Relaxed surfaces of ZnAlON (Pmc21)

Miller indices refer to the conventional cell with roughly a = 3.2 Å, b = 5.5 Å, c = 5.1 Å. A slab's termination, or an adsorbate's site, needn't be the most stable one. Unless it was free, the lattice is the bulk crystal's, which may come from another functional.

A (110) slab (8 Al, 8 N, 8 O and 8 Zn atoms), relaxed in r2SCAN+D3(BJ):
32
Lattice="5.0677 0 0 0 6.3272 0 0 0 23.1445" pbc="T T F"
N 3.117 5.381 6.843
O 3.283 2.467 7.072
Zn 4.902 5.653 7.212
Zn 2.466 0.674 7.488
Al 4.942 2.397 7.462
O 0.781 3.841 7.768
Al 2.596 3.97 7.804
N 0.62 0.894 8.036
N 3.159 3.827 9.601
Al 0.129 0.781 9.834
O 3.408 0.917 9.891
Zn 0.012 4.036 9.893
Zn 2.617 5.49 10.513
O 0.847 2.267 10.591
Al 2.669 2.378 10.617
N 0.67 5.628 10.757
N 3.204 2.364 12.388
Al 0.135 5.615 12.528
Zn 0.083 2.502 12.631
O 3.381 5.726 12.553
O 0.874 0.748 13.253
Al 2.663 0.884 13.31
Zn 2.546 3.956 13.251
N 0.625 4.165 13.544
N 3.154 0.771 15.108
Al 0.062 4.022 15.34
O 3.315 4.152 15.377
Zn 5 0.991 15.656
Al 2.408 5.596 15.682
Zn 2.368 2.339 15.933
O 0.75 5.526 16.073
N 0.583 2.611 16.301

A (010) slab (6 Al, 6 N, 6 O and 6 Zn atoms), relaxed in r2SCAN+D3(BJ):
24
Lattice="3.1356 0 0 0 5.0677 0 0 0 28.7707" pbc="T T F"
N 0 0.578 7.163
Zn 0 2.428 7.265
Al 1.568 0.1 7.905
O 1.568 3.335 8.131
O 1.568 0.791 9.655
Al 1.568 2.598 9.84
N 0 3.135 10.605
Zn 0 0.031 10.785
Zn 0 2.55 12.482
N 0 0.596 12.673
Al 1.568 0.079 13.471
O 1.568 3.329 13.624
O 1.568 0.795 15.147
Al 1.568 2.613 15.3
N 0 3.129 16.097
Zn 0 0.016 16.289
Zn 0 2.564 17.986
N 0 0.601 18.165
Al 1.568 0.064 18.93
O 1.568 3.325 19.116
O 1.568 0.802 20.639
Al 1.568 2.633 20.866
Zn 0 4.962 21.505
N 0 3.111 21.608

A (120) slab (10 Al, 10 N, 10 O and 10 Zn atoms), relaxed in r2SCAN+D3(BJ):
40
Lattice="5.0677 0 0 0 8.3384 0 0 0 23.5695" pbc="T T F"
O 3.337 7.159 7.047
Al 5.028 6.954 7.287
N 0.593 5.318 7.387
Zn 2.459 5.448 7.433
N 3.165 1.703 7.799
O 0.818 8.253 8.063
Al 2.632 0.05 8.212
Zn 4.973 1.848 8.169
Al 0.093 4.696 9.038
O 3.345 4.848 9.135
Zn 2.532 2.848 9.156
N 0.638 3.03 9.509
N 3.113 7.65 9.885
Zn 5.048 7.775 10.176
O 0.788 5.851 10.298
Al 2.609 5.955 10.394
Al 0.089 2.389 11.136
O 3.348 2.48 11.21
Zn 2.565 0.577 11.305
N 0.611 0.665 11.54
N 3.145 5.315 12.029
Zn 0.031 5.403 12.265
O 0.814 3.5 12.359
Al 2.623 3.591 12.434
Al 0.075 0.025 13.175
O 3.322 0.129 13.271
Zn 2.514 6.543 13.394
N 0.579 6.669 13.684
N 3.172 2.951 14.061
O 0.811 1.132 14.434
Zn 5.066 3.132 14.413
Al 2.627 1.285 14.531
Zn 2.439 4.132 15.4
Al 0.099 5.93 15.357
O 3.352 6.065 15.506
N 0.631 4.277 15.771
Zn 4.993 0.532 16.136
N 3.127 0.663 16.183
Al 2.494 7.365 16.283
O 0.803 7.159 16.523

A (010) slab (8 Al, 8 N, 8 O and 8 Zn atoms), relaxed in r2SCAN+D3(BJ) with the first 12 atoms held:
32
Lattice="3.1356 0 0 0 5.0677 0 0 0 34.2663" pbc="T T F"
Al 1.568 0.069 13.479
O 1.568 3.319 13.619
O 1.568 0.785 15.152
Al 1.568 2.603 15.292
N 0 3.122 16.09
Zn 0 0.006 16.305
Zn 0 2.54 17.961
N 0 0.588 18.176
Al 1.568 0.069 18.975
O 1.568 3.319 19.115
O 1.568 0.785 20.647
Al 1.568 2.603 20.787
N 0 0.571 7.165
Zn 0 2.421 7.266
Al 1.568 0.092 7.908
O 1.568 3.328 8.133
O 1.568 0.783 9.659
Al 1.568 2.59 9.841
N 0 3.128 10.606
Zn 0 0.022 10.79
Zn 0 2.538 12.479
N 0 0.586 12.679
N 0 3.119 21.587
Zn 0 0.004 21.787
Zn 0 2.556 23.476
N 0 0.594 23.66
Al 1.568 0.056 24.425
O 1.568 3.316 24.608
O 1.568 0.794 26.133
Al 1.568 2.626 26.358
Zn 0 4.955 27
N 0 3.105 27.101

A (110) slab (12 Al, 12 N, 12 O and 12 Zn atoms), relaxed in r2SCAN+D3(BJ) with the first 16 atoms held:
48
Lattice="5.0677 0 0 0 6.3272 0 0 0 28.5914" pbc="T T F"
N 3.122 2.313 12.417
Zn 0.006 2.5 12.524
Al 0.069 5.596 12.485
O 3.319 5.717 12.554
O 0.785 0.721 13.314
Zn 2.54 3.939 13.344
Al 2.603 0.843 13.383
N 0.588 4.125 13.451
N 3.122 0.759 15.14
Zn 0.006 0.946 15.247
Al 0.069 4.042 15.208
O 3.319 4.163 15.278
O 0.785 5.495 16.037
Zn 2.54 2.385 16.068
Al 2.603 5.616 16.107
N 0.588 2.572 16.174
N 3.067 5.389 6.868
O 3.235 2.482 7.082
Zn 4.859 5.662 7.194
Al 4.899 2.411 7.442
Zn 2.434 0.685 7.534
O 0.731 3.852 7.776
Al 2.549 3.978 7.832
N 0.569 0.907 8.017
N 3.098 3.828 9.631
Al 0.06 0.792 9.806
O 3.34 0.924 9.872
Zn 5.023 4.055 9.872
O 0.782 2.268 10.58
Al 2.608 2.371 10.644
Zn 2.566 5.493 10.552
N 0.613 5.653 10.733
Al 0.075 2.514 17.947
N 3.147 5.559 17.858
O 3.316 2.616 18.011
Zn 0.032 5.719 18.039
Zn 2.489 0.83 18.72
O 0.807 3.961 18.72
Al 2.594 4.093 18.785
N 0.564 1.056 18.961
N 3.103 3.978 20.575
Al 0.015 0.906 20.76
O 3.265 1.033 20.815
Al 2.365 2.474 21.149
Zn 4.968 4.199 21.057
Zn 2.325 5.55 21.397
O 0.701 2.402 21.509
N 0.533 5.823 21.723
